Relaxed structures from a DFT study of V on Al's site at the 1/2⟨110⟩ edge dislocation in Al (Fm-3m)

They can include metastable forms and reference structures, such as a clean host or a free molecule. Learned potentials proposed many of the starting structures, and made any amorphous part.

The defect in the dipole's cell (Al743V), relaxed in PBEsol with the first 504 atoms held:
744
Lattice="44.2214 0 0 0.0733 27.8419 2.4589 0 0 9.8355" pbc="T T T"
Al 5.705 1.381 0.748
Al 17.616 1.38 0.744
Al 8.663 1.494 0.717
Al 11.652 1.538 0.703
Al 14.649 1.497 0.713
Al 41.128 0.952 0.814
Al 23.516 1.069 0.798
Al 44.054 1.094 0.795
Al 2.763 1.239 0.775
Al 20.571 1.227 0.774
Al 29.549 7.71 0.784
Al 32.38 7.662 0.786
Al 35.214 7.672 0.785
Al 38.047 7.735 0.78
Al 26.724 7.805 0.781
Al 40.875 7.838 0.775
Al 23.913 7.932 0.781
Al 43.688 7.966 0.775
Al 2.254 8.104 0.787
Al 21.132 8.079 0.795
Al 18.395 8.247 0.841
Al 4.997 8.258 0.827
Al 7.69 8.405 0.917
Al 15.707 8.394 0.939
Al 10.361 8.413 1.019
Al 13.035 8.398 1.031
Al 7.086 3.719 1.524
Al 16.238 3.718 1.517
Al 10.112 3.793 1.476
Al 13.195 3.79 1.47
Al 33.798 3.027 1.644
Al 27.994 3.139 1.628
Al 30.898 3.052 1.641
Al 36.697 3.073 1.636
Al 39.597 3.172 1.621
Al 25.085 3.265 1.61
Al 42.499 3.298 1.605
Al 1.188 3.435 1.587
Al 22.164 3.411 1.589
Al 4.118 3.578 1.564
Al 19.221 3.568 1.561
Al 39.405 10.11 1.591
Al 25.406 10.202 1.598
Al 42.198 10.234 1.595
Al 0.751 10.38 1.605
Al 22.637 10.352 1.61
Al 3.505 10.539 1.625
Al 19.889 10.521 1.634
Al 0.529 17.454 1.637
Al 3.306 17.599 1.646
Al 20.097 17.596 1.641
Al 6.101 17.719 1.649
Al 17.312 17.719 1.646
Al 8.904 17.8 1.65
Al 11.71 17.828 1.65
Al 14.514 17.8 1.649
Al 6.241 10.697 1.658
Al 17.155 10.689 1.668
Al 8.977 10.79 1.696
Al 11.7 10.8 1.716
Al 14.421 10.78 1.704
Al 11.655 6.036 2.095
Al 8.524 6.027 2.199
Al 14.783 6.018 2.173
Al 5.454 5.922 2.335
Al 17.883 5.912 2.322
Al 32.364 5.342 2.441
Al 29.497 5.393 2.436
Al 35.23 5.352 2.439
Al 38.097 5.42 2.431
Al 26.625 5.492 2.425
Al 40.967 5.527 2.42
Al 23.745 5.62 2.411
Al 43.842 5.652 2.407
Al 2.512 5.784 2.388
Al 20.845 5.761 2.386
Al 43.51 12.657 2.426
Al 2.047 12.819 2.445
Al 21.346 12.799 2.448
Al 1.468 26.739 2.443
Al 22.008 26.727 2.445
Al 4.394 26.88 2.424
Al 19.069 26.879 2.423
Al 7.321 27.003 2.404
Al 16.133 27.007 2.401
Al 4.802 12.976 2.467
Al 18.598 12.964 2.473
Al 7.563 13.094 2.491
Al 10.326 13.146 2.512
Al 13.083 13.143 2.515
Al 15.841 13.085 2.497
Al 1.818 19.867 2.466
Al 4.633 19.992 2.464
Al 18.784 19.995 2.46
Al 7.463 20.091 2.46
Al 10.297 20.148 2.455
Al 13.13 20.15 2.454
Al 15.961 20.096 2.456
Al 42.76 26.595 2.463
Al 22.045 1.147 3.245
Al 1.297 1.166 3.244
Al 4.233 1.311 3.221
Al 19.095 1.305 3.219
Al 7.181 1.444 3.191
Al 16.135 1.446 3.186
Al 10.153 1.526 3.166
Al 13.155 1.528 3.164
Al 30.964 7.679 3.245
Al 33.797 7.66 3.245
Al 36.631 7.697 3.241
Al 28.135 7.753 3.241
Al 39.463 7.782 3.236
Al 25.316 7.866 3.239
Al 42.284 7.9 3.233
Al 0.865 8.034 3.237
Al 22.517 8.003 3.244
Al 39.665 0.886 3.283
Al 24.986 0.992 3.268
Al 42.591 1.023 3.263
Al 3.632 8.179 3.261
Al 19.757 8.16 3.271
Al 6.349 8.34 3.325
Al 17.047 8.333 3.343
Al 0.611 15.098 3.266
Al 20.027 15.244 3.281
Al 3.373 15.255 3.282
Al 6.145 15.385 3.292
Al 17.263 15.379 3.293
Al 8.927 15.467 3.3
Al 11.709 15.494 3.305
Al 14.488 15.464 3.302
Al 0.233 22.114 3.297
Al 3.112 22.243 3.283
Al 20.329 22.245 3.282
Al 5.983 22.359 3.272
Al 8.851 22.444 3.263
Al 14.583 22.448 3.261
Al 17.453 22.364 3.269
Al 11.717 22.477 3.258
Al 9.027 8.428 3.433
Al 11.697 8.394 3.499
Al 14.37 8.41 3.452
Al 11.652 3.796 3.923
Al 2.65 3.506 4.036
Al 20.697 3.488 4.035
Al 17.735 3.647 4
Al 5.596 3.651 4.005
Al 8.59 3.769 3.958
Al 14.726 3.768 3.95
Al 32.348 3.03 4.102
Al 35.247 3.042 4.1
Al 29.447 3.089 4.094
Al 38.147 3.118 4.088
Al 26.541 3.199 4.078
Al 41.047 3.233 4.072
Al 23.627 3.337 4.059
Al 43.952 3.366 4.055
Al 40.803 10.168 4.051
Al 24.019 10.274 4.062
Al 43.587 10.305 4.057
Al 21.261 10.434 4.079
Al 2.13 10.458 4.072
Al 4.874 10.62 4.099
Al 18.521 10.609 4.109
Al 15.787 10.747 4.146
Al 7.609 10.757 4.136
Al 1.915 17.529 4.102
Al 4.702 17.663 4.107
Al 18.706 17.662 4.103
Al 7.502 17.765 4.108
Al 10.307 17.821 4.109
Al 13.113 17.821 4.108
Al 15.914 17.766 4.107
Al 42.873 24.327 4.119
Al 1.567 24.467 4.101
Al 21.895 24.46 4.102
Al 4.472 24.598 4.084
Al 18.979 24.6 4.082
Al 7.372 24.71 4.068
Al 16.072 24.715 4.065
Al 10.271 24.779 4.057
Al 13.17 24.782 4.056
Al 10.341 10.801 4.169
Al 13.059 10.794 4.173
Al 10.096 6.039 4.586
Al 13.213 6.032 4.57
Al 6.968 5.985 4.738
Al 16.353 5.978 4.715
Al 19.376 5.836 4.822
Al 3.973 5.853 4.828
Al 11.724 27.094 4.846
Al 33.797 5.339 4.899
Al 28.062 5.438 4.89
Al 30.931 5.361 4.898
Al 36.663 5.38 4.894
Al 39.532 5.47 4.885
Al 25.187 5.554 4.878
Al 42.403 5.588 4.873
Al 1.063 5.718 4.858
Al 22.299 5.689 4.859
Al 42.129 12.58 4.878
Al 0.669 12.738 4.894
Al 22.72 12.714 4.894
Al 3.424 12.899 4.914
Al 19.973 12.884 4.919
Al 6.181 13.042 4.938
Al 17.221 13.032 4.944
Al 0.419 19.799 4.922
Al 3.223 19.931 4.925
Al 20.191 19.933 4.919
Al 6.047 20.046 4.921
Al 17.374 20.05 4.917
Al 8.88 20.126 4.916
Al 14.546 20.129 4.914
Al 11.713 20.156 4.913
Al 23.481 26.648 4.915
Al 44.226 26.667 4.911
Al 2.931 26.811 4.892
Al 20.538 26.804 4.893
Al 5.857 26.946 4.872
Al 17.601 26.947 4.871
Al 8.787 27.05 4.854
Al 14.664 27.054 4.852
Al 8.945 13.128 4.961
Al 14.462 13.121 4.967
Al 11.705 13.151 4.976
Al 8.663 1.494 5.635
Al 11.652 1.538 5.621
Al 14.649 1.497 5.631
Al 41.128 0.952 5.732
Al 23.516 1.069 5.716
Al 44.054 1.094 5.713
Al 2.763 1.239 5.692
Al 20.571 1.227 5.692
Al 5.705 1.381 5.666
Al 17.616 1.38 5.662
Al 29.549 7.71 5.702
Al 32.38 7.662 5.704
Al 35.214 7.672 5.702
Al 38.047 7.735 5.698
Al 26.724 7.805 5.698
Al 40.875 7.838 5.693
Al 23.913 7.932 5.698
Al 43.688 7.966 5.693
Al 2.254 8.104 5.704
Al 21.132 8.079 5.712
Al 4.997 8.258 5.745
Al 43.454 15.017 5.716
Al 1.99 15.178 5.734
Al 21.405 15.164 5.73
Al 4.758 15.325 5.746
Al 18.647 15.317 5.747
Al 1.674 22.179 5.749
Al 4.548 22.304 5.736
Al 18.89 22.308 5.734
Al 7.418 22.407 5.726
Al 16.018 22.412 5.723
Al 10.284 22.468 5.719
Al 13.15 22.47 5.718
Al 18.395 8.247 5.759
Al 7.69 8.405 5.835
Al 7.536 15.433 5.756
Al 15.876 15.428 5.757
Al 10.318 15.488 5.762
Al 13.099 15.486 5.763
Al 10.361 8.413 5.937
Al 13.035 8.397 5.948
Al 15.707 8.394 5.856
Al 7.086 3.719 6.442
Al 16.238 3.718 6.435
Al 10.112 3.792 6.393
Al 13.195 3.789 6.388
Al 27.994 3.139 6.546
Al 39.597 3.172 6.539
Al 25.085 3.265 6.528
Al 42.499 3.298 6.522
Al 1.188 3.435 6.505
Al 22.164 3.411 6.507
Al 4.118 3.578 6.481
Al 19.221 3.568 6.479
Al 39.405 10.11 6.509
Al 25.406 10.202 6.516
Al 42.198 10.234 6.512
Al 0.751 10.38 6.522
Al 22.637 10.352 6.528
Al 3.505 10.539 6.543
Al 20.435 24.532 6.55
Al 5.922 24.658 6.534
Al 17.525 24.662 6.532
Al 8.822 24.752 6.52
Al 11.72 24.79 6.514
Al 14.621 24.756 6.518
Al 33.798 3.027 6.561
Al 30.898 3.052 6.558
Al 36.697 3.073 6.554
Al 19.889 10.521 6.552
Al 6.241 10.697 6.576
Al 17.155 10.689 6.586
Al 8.977 10.79 6.614
Al 11.7 10.8 6.634
Al 14.421 10.78 6.622
Al 0.529 17.454 6.555
Al 3.306 17.599 6.564
Al 20.097 17.596 6.559
Al 6.101 17.719 6.567
Al 17.312 17.719 6.564
Al 8.904 17.8 6.567
Al 11.71 17.828 6.567
Al 14.514 17.8 6.566
Al 0.112 24.398 6.568
Al 3.02 24.534 6.551
Al 11.655 6.036 7.013
Al 8.525 6.027 7.116
Al 14.782 6.018 7.09
Al 17.883 5.912 7.24
Al 38.097 5.42 7.349
Al 26.625 5.492 7.343
Al 40.967 5.527 7.338
Al 23.745 5.62 7.328
Al 43.842 5.652 7.325
Al 2.512 5.784 7.306
Al 20.845 5.761 7.304
Al 5.454 5.922 7.253
Al 43.51 12.657 7.344
Al 4.394 26.88 7.342
Al 19.069 26.879 7.341
Al 7.321 27.003 7.321
Al 16.133 27.007 7.319
Al 10.255 27.081 7.307
Al 13.195 27.084 7.307
Al 32.364 5.342 7.358
Al 29.497 5.393 7.354
Al 35.23 5.352 7.356
Al 2.047 12.819 7.362
Al 21.346 12.799 7.365
Al 4.802 12.976 7.385
Al 18.598 12.964 7.391
Al 7.563 13.094 7.408
Al 10.326 13.146 7.43
Al 13.083 13.143 7.433
Al 15.841 13.085 7.415
Al 1.818 19.867 7.383
Al 4.633 19.992 7.382
Al 18.784 19.995 7.377
Al 7.463 20.091 7.377
Al 10.297 20.148 7.373
Al 13.13 20.15 7.372
Al 15.961 20.096 7.374
Al 42.76 26.595 7.38
Al 1.468 26.739 7.361
Al 22.008 26.727 7.363
Al 4.233 1.311 8.139
Al 19.095 1.305 8.136
Al 7.181 1.444 8.108
Al 16.135 1.446 8.104
Al 10.153 1.526 8.083
Al 13.154 1.528 8.081
Al 39.665 0.886 8.2
Al 24.986 0.992 8.185
Al 42.591 1.023 8.18
Al 22.045 1.147 8.163
Al 1.297 1.166 8.161
Al 30.964 7.68 8.162
Al 33.797 7.66 8.162
Al 36.631 7.697 8.159
Al 28.135 7.753 8.158
Al 39.463 7.782 8.153
Al 25.316 7.866 8.156
Al 42.284 7.9 8.15
Al 0.865 8.034 8.155
Al 22.518 8.003 8.161
Al 3.632 8.179 8.178
Al 19.757 8.159 8.188
Al 6.349 8.34 8.242
Al 0.611 15.098 8.184
Al 20.027 15.244 8.198
Al 3.373 15.255 8.199
Al 6.145 15.385 8.21
Al 17.263 15.379 8.211
Al 8.927 15.467 8.218
Al 11.709 15.494 8.223
Al 14.488 15.464 8.22
Al 0.233 22.114 8.215
Al 3.112 22.243 8.201
Al 20.329 22.245 8.2
Al 5.983 22.359 8.19
Al 8.851 22.444 8.18
Al 14.583 22.448 8.178
Al 17.453 22.364 8.187
Al 11.717 22.477 8.176
Al 17.047 8.334 8.26
Al 9.026 8.428 8.35
Al 11.697 8.394 8.416
Al 14.37 8.41 8.369
Al 11.652 3.796 8.841
Al 17.735 3.647 8.917
Al 5.597 3.651 8.922
Al 8.59 3.769 8.875
Al 14.726 3.768 8.867
Al 32.348 3.03 9.02
Al 35.247 3.042 9.017
Al 29.447 3.089 9.011
Al 38.147 3.118 9.005
Al 26.541 3.199 8.996
Al 41.047 3.233 8.989
Al 23.627 3.337 8.976
Al 43.952 3.366 8.972
Al 2.649 3.506 8.953
Al 20.697 3.488 8.953
Al 40.803 10.168 8.969
Al 24.019 10.274 8.979
Al 43.587 10.305 8.975
Al 21.261 10.434 8.996
Al 2.13 10.458 8.99
Al 4.874 10.62 9.017
Al 18.522 10.609 9.026
Al 1.915 17.529 9.019
Al 4.702 17.663 9.024
Al 18.706 17.662 9.021
Al 7.502 17.765 9.025
Al 10.307 17.821 9.026
Al 13.113 17.821 9.025
Al 15.914 17.766 9.024
Al 42.874 24.327 9.037
Al 1.567 24.467 9.018
Al 21.895 24.46 9.019
Al 4.472 24.598 9.001
Al 18.979 24.6 8.999
Al 7.372 24.71 8.985
Al 16.072 24.715 8.983
Al 10.271 24.779 8.975
Al 13.17 24.782 8.974
Al 15.787 10.747 9.063
Al 7.609 10.757 9.053
Al 10.341 10.801 9.086
Al 13.059 10.794 9.09
Al 10.095 6.039 9.503
Al 13.213 6.032 9.488
Al 16.352 5.978 9.631
Al 19.376 5.836 9.739
Al 3.973 5.853 9.745
Al 6.968 5.985 9.654
Al 33.797 5.339 9.816
Al 28.062 5.438 9.807
Al 30.931 5.361 9.815
Al 36.663 5.38 9.811
Al 39.532 5.47 9.802
Al 25.187 5.554 9.795
Al 42.403 5.588 9.79
Al 1.063 5.718 9.775
Al 22.299 5.689 9.777
Al 42.129 12.58 9.795
Al 0.669 12.738 9.811
Al 22.72 12.714 9.812
Al 3.424 12.899 9.832
Al 19.973 12.884 9.837
Al 0.419 19.799 9.839
Al 3.223 19.932 9.842
Al 20.191 19.933 9.836
Al 6.047 20.046 9.838
Al 17.374 20.05 9.834
Al 8.88 20.126 9.833
Al 14.546 20.129 9.831
Al 11.713 20.156 9.83
Al 23.481 26.648 9.833
Al 44.226 26.667 9.828
Al 2.931 26.811 9.81
Al 20.538 26.804 9.81
Al 5.857 26.946 9.79
Al 17.601 26.948 9.788
Al 8.787 27.05 9.771
Al 11.724 27.094 9.764
Al 14.664 27.054 9.77
Al 6.181 13.042 9.855
Al 17.221 13.032 9.861
Al 8.945 13.128 9.878
Al 14.462 13.122 9.884
Al 11.705 13.151 9.893
Al 43.454 15.017 10.633
Al 21.405 15.164 10.648
Al 7.418 22.407 10.643
Al 16.018 22.412 10.64
Al 10.284 22.468 10.636
Al 13.15 22.47 10.635
Al 1.99 15.178 10.651
Al 4.758 15.325 10.664
Al 18.647 15.317 10.664
Al 7.536 15.433 10.673
Al 15.876 15.428 10.674
Al 10.318 15.488 10.68
Al 13.099 15.486 10.681
Al 1.674 22.179 10.666
Al 4.548 22.304 10.654
Al 18.89 22.308 10.651
Al 17.525 24.662 11.449
Al 8.822 24.751 11.437
Al 11.72 24.79 11.431
Al 14.621 24.756 11.435
Al 0.112 24.398 11.485
Al 3.02 24.534 11.468
Al 20.435 24.532 11.468
Al 5.922 24.658 11.452
Al 10.255 27.081 12.225
Al 13.195 27.084 12.224
Al 29.395 0.793 0.841
Al 38.198 0.823 0.834
Al 26.46 0.914 0.82
Al 32.33 0.716 0.852
Al 35.268 0.74 0.851
Al 31.095 17.12 1.521
Al 33.772 17.108 1.513
Al 30.996 10.011 1.591
Al 33.793 9.99 1.59
Al 36.599 10.029 1.589
Al 28.197 10.089 1.591
Al 36.501 17.035 1.554
Al 28.358 17.112 1.571
Al 39.244 17.145 1.591
Al 25.619 17.279 1.605
Al 41.991 17.299 1.619
Al 22.865 17.444 1.629
Al 35.079 19.406 2.246
V 32.448 19.462 2.201
Al 29.823 19.416 2.292
Al 37.769 19.428 2.35
Al 35.178 12.341 2.394
Al 29.635 12.385 2.398
Al 32.406 12.361 2.388
Al 37.966 12.395 2.401
Al 26.858 12.481 2.407
Al 40.744 12.51 2.412
Al 24.097 12.631 2.424
Al 27.125 19.547 2.396
Al 40.487 19.582 2.427
Al 24.378 19.718 2.446
Al 43.244 19.73 2.457
Al 21.595 19.865 2.459
Al 30.877 26.29 2.533
Al 33.892 26.264 2.544
Al 36.859 26.325 2.516
Al 27.922 26.406 2.496
Al 39.818 26.451 2.487
Al 24.959 26.567 2.467
Al 31.046 14.738 3.182
Al 33.79 14.716 3.176
Al 36.559 14.692 3.2
Al 28.277 14.765 3.21
Al 39.32 14.79 3.222
Al 25.527 14.909 3.233
Al 42.076 14.938 3.246
Al 30.865 0.748 3.306
Al 33.796 0.72 3.311
Al 27.929 0.846 3.291
Al 36.734 0.773 3.304
Al 22.78 15.082 3.26
Al 26.15 21.958 3.343
Al 41.556 21.98 3.324
Al 23.216 22.108 3.302
Al 38.581 21.844 3.397
Al 29.117 21.824 3.454
Al 32.364 21.73 3.628
Al 35.552 21.784 3.563
Al 32.438 17.121 3.911
Al 29.593 10.04 4.05
Al 32.394 9.992 4.046
Al 35.199 9.999 4.048
Al 38.004 10.061 4.048
Al 29.691 17.045 4.006
Al 35.171 17.005 3.991
Al 37.893 17.067 4.034
Al 26.799 10.138 4.053
Al 26.97 17.179 4.05
Al 40.622 17.221 4.064
Al 24.239 17.362 4.076
Al 43.37 17.378 4.088
Al 21.482 17.523 4.095
Al 39.93 24.182 4.148
Al 24.834 24.305 4.126
Al 30.818 23.995 4.208
Al 33.903 23.982 4.237
Al 36.955 24.071 4.197
Al 27.802 24.155 4.165
Al 31.125 19.428 4.633
Al 33.783 19.451 4.597
Al 31.018 12.346 4.845
Al 33.793 12.323 4.843
Al 36.444 19.377 4.755
Al 28.46 19.451 4.812
Al 39.131 19.5 4.847
Al 28.242 12.423 4.862
Al 36.575 12.357 4.856
Al 39.358 12.446 4.866
Al 25.474 12.552 4.875
Al 25.751 19.636 4.88
Al 41.864 19.657 4.907
Al 22.988 19.794 4.915
Al 26.432 26.492 4.944
Al 41.293 26.523 4.933
Al 29.401 26.345 4.979
Al 32.379 26.262 4.987
Al 35.378 26.291 4.996
Al 38.349 26.391 4.967
Al 32.417 14.668 5.627
Al 35.176 14.668 5.645
Al 26.456 0.916 5.737
Al 29.659 14.714 5.655
Al 37.943 14.731 5.672
Al 26.898 14.829 5.683
Al 40.701 14.861 5.694
Al 24.151 14.995 5.707
Al 32.331 0.726 5.768
Al 35.268 0.738 5.767
Al 29.395 0.791 5.758
Al 38.201 0.823 5.752
Al 40.076 21.911 5.809
Al 24.683 22.034 5.774
Al 43.01 22.048 5.769
Al 21.772 22.178 5.752
Al 27.654 21.882 5.869
Al 30.755 21.775 6
Al 37.053 21.794 5.951
Al 33.921 21.765 6.059
Al 31.079 17.038 6.388
Al 33.791 17.021 6.38
Al 30.995 10.012 6.507
Al 33.795 9.991 6.506
Al 36.601 10.023 6.507
Al 28.195 10.083 6.51
Al 36.52 17.026 6.472
Al 28.342 17.104 6.491
Al 39.25 17.143 6.509
Al 25.613 17.276 6.525
Al 41.992 17.3 6.537
Al 22.865 17.443 6.546
Al 38.439 24.113 6.635
Al 26.319 24.225 6.603
Al 41.403 24.255 6.589
Al 23.363 24.385 6.571
Al 32.352 24.014 6.693
Al 35.426 24.014 6.684
Al 29.31 24.07 6.652
Al 32.453 19.402 7.124
Al 29.79 19.4 7.221
Al 35.115 19.384 7.162
Al 32.405 12.332 7.304
Al 35.183 12.33 7.312
Al 29.63 12.374 7.316
Al 37.966 12.395 7.32
Al 26.857 12.481 7.327
Al 40.744 12.509 7.332
Al 24.095 12.632 7.343
Al 37.785 19.426 7.267
Al 27.11 19.549 7.315
Al 40.49 19.58 7.345
Al 24.375 19.717 7.364
Al 43.246 19.729 7.375
Al 21.595 19.867 7.378
Al 30.887 26.301 7.448
Al 36.862 26.325 7.445
Al 27.917 26.409 7.422
Al 39.82 26.451 7.409
Al 24.956 26.567 7.388
Al 33.88 26.271 7.454
Al 31.038 14.679 8.097
Al 33.796 14.657 8.091
Al 36.555 14.695 8.116
Al 28.281 14.767 8.127
Al 39.319 14.793 8.142
Al 30.863 0.747 8.227
Al 33.799 0.719 8.231
Al 27.925 0.849 8.207
Al 36.735 0.774 8.219
Al 25.528 14.913 8.154
Al 42.076 14.94 8.163
Al 22.78 15.082 8.177
Al 41.551 21.981 8.241
Al 23.223 22.109 8.219
Al 38.574 21.841 8.328
Al 26.154 21.957 8.264
Al 29.27 21.802 8.433
Al 35.386 21.746 8.517
Al 32.327 21.786 8.464
Al 32.434 16.995 8.829
Al 35.136 17.01 8.904
Al 29.725 17.052 8.92
Al 29.595 10.046 8.968
Al 32.394 9.994 8.966
Al 35.197 10.004 8.967
Al 26.799 10.139 8.971
Al 38.003 10.062 8.967
Al 37.875 17.074 8.952
Al 26.987 17.185 8.97
Al 40.614 17.222 8.986
Al 24.246 17.363 8.998
Al 43.369 17.378 9.006
Al 21.484 17.522 9.012
Al 24.832 24.307 9.043
Al 30.842 24.031 9.148
Al 36.922 24.029 9.121
Al 27.818 24.126 9.086
Al 39.928 24.181 9.067
Al 33.868 24.007 9.161
Al 33.762 19.38 9.629
Al 31.138 19.38 9.655
Al 36.445 19.381 9.662
Al 28.453 19.456 9.72
Al 33.789 12.333 9.768
Al 28.245 12.43 9.782
Al 31.022 12.356 9.771
Al 36.572 12.364 9.777
Al 39.355 12.449 9.784
Al 25.476 12.554 9.793
Al 39.126 19.501 9.778
Al 25.753 19.637 9.809
Al 41.863 19.656 9.821
Al 22.99 19.793 9.831
Al 29.401 26.345 9.892
Al 32.382 26.279 9.914
Al 35.371 26.284 9.908
Al 38.337 26.377 9.882
Al 26.439 26.483 9.859
Al 41.292 26.523 9.851
Al 29.665 14.728 10.578
Al 32.418 14.726 10.562
Al 35.169 14.681 10.568
Al 37.934 14.738 10.586
Al 26.907 14.836 10.598
Al 40.698 14.863 10.611
Al 24.155 14.998 10.623
Al 40.081 21.913 10.73
Al 24.68 22.038 10.695
Al 43.01 22.046 10.683
Al 21.771 22.177 10.666
Al 27.656 21.871 10.765
Al 37.012 21.78 10.863
Al 30.901 21.738 10.997
Al 33.817 21.724 11.022
Al 38.439 24.107 11.545
Al 26.314 24.224 11.518
Al 41.408 24.257 11.508
Al 23.361 24.385 11.489
Al 29.326 24.042 11.558
Al 32.364 24.035 11.621
Al 35.402 23.99 11.595
